Relaxed structures: Pm-3m NiAl(110) on F-43m GaP(110)

2 cells of NiAl(110) on 1 of GaP(110), with [1-10] along [1-10]; the film is strained by −4.9% and −4.9% in the plane and +2.8% along its normal. The learned potential PET-MAD placed the film on the substrate, for up to three pairs of terminations. DFT then relaxed up to 6 Å on each side of the interface, with the rest of the substrate held and the rest of the film rigid, and the same atoms of each slab alone.

The strained slab of Pm-3m NiAl(110) alone (12 Al and 12 Ni atoms), relaxed in r2SCAN+rVV10:
24
Lattice="3.8427 0 0 0 5.4344 0 0 0 24" pbc="T T F"
Al 3.796 1.474 6.613
Al 3.796 4.191 6.613
Ni 1.875 0.115 6.924
Ni 1.875 2.832 6.924
Ni 3.797 0.115 8.861
Al 1.875 1.474 8.874
Ni 3.797 2.832 8.861
Al 1.875 4.191 8.874
Ni 1.876 0.115 10.924
Al 3.797 1.474 10.947
Ni 1.876 2.832 10.924
Al 3.797 4.191 10.947
Ni 3.798 0.115 13.037
Al 1.876 1.474 13.028
Ni 3.798 2.832 13.037
Al 1.876 4.191 13.028
Ni 1.875 0.115 15.071
Al 3.797 1.474 15.102
Ni 1.875 2.832 15.071
Al 3.797 4.191 15.102
Ni 3.795 0.116 17.072
Ni 3.795 2.833 17.072
Al 1.874 1.475 17.298
Al 1.874 4.192 17.298
